Computed properties of Re4CrSi3 (I4/mcm)

Re4CrSi3 was built from Mo4CrSi3 (I4/mcm; itself a constructed crystal) by replacing Mo by Re.

How was it computed?
Structure relaxed by r2SCAN in the program VASP. Relaxed separately: PBEsol (VASP) and the machine-learned potential SevenNet-0.

Computing times, on virtual CPUs of a shared Intel Xeon server
Method | k-points | One run
r2SCAN (VASP) | 7×7×7 | not given
r2SCAN (GPAW) | 7×7×7 | 11 min on 8 CPUs
PBEsol (VASP) | 7×7×7 | not given
SCAN (VASP) | 7×7×7 | not given
SevenNet-0 | n/a | under 1 s on 1 CPU
One run is the wall time to compute the 16-atom cell from scratch, at fixed geometry with those k-points, plus any analysis of its bands, orbitals and charges, which differs between methods.

The properties listed below are for a state with no moment on Cr. Bulk Re4CrSi3 was computed without spin, since parallel spins gain little or nothing in it. At its relaxed geometry under PBEsol, an antiparallel start keeps its moments and ends about 10 meV per magnetic atom lower, which may be the k-mesh's error, so whether it is magnetic is left open. The density of states is a broadened average over interpolated bands, and can be 20% or more from the value at the Fermi level itself.

Where are the atoms?
The crystal is tetragonal (I4/mcm). Its primitive cell in POSCAR format:
Re4CrSi3
1.0
-4.7032 -2.3682 -4.7032
4.7032 -2.3682 4.7032
-4.7032 2.3682 4.7032
Si Cr Re
6 2 8
Direct
0.75 0.75 0
0.25 0.25 0
0.1657 0.6657 0.8313
0.8343 0.3343 0.1687
0.6657 0.8343 0.5
0.3343 0.1657 0.5
0.25 0.75 0.5
0.75 0.25 0.5
0.726 0.5742 0.3002
0.274 0.4258 0.6998
0.5742 0.274 0.8482
0.4258 0.726 0.1518
0.774 0.0742 0.8482
0.226 0.9258 0.1518
0.9258 0.774 0.6998
0.0742 0.226 0.3002

What does the calculation predict?
Formation energy (eV/atom): r2SCAN gives −0.148, PBEsol gives −0.215, SevenNet-0 gives −0.198
Volume per atom (Å³): r2SCAN gives 13.10, PBEsol gives 13.03, SevenNet-0 gives 13.54
Density of states within 0.4 eV of E_F (states/eV per atom): r2SCAN gives 0.75, PBEsol gives 0.78

It has no band gap in r2SCAN, and the states at the Fermi level are mainly Re d and Cr d.

What is known of its stability?
At 0 K, SevenNet-0 finds it unstable, with imaginary vibration at the zone centre (down to 47i cm⁻¹).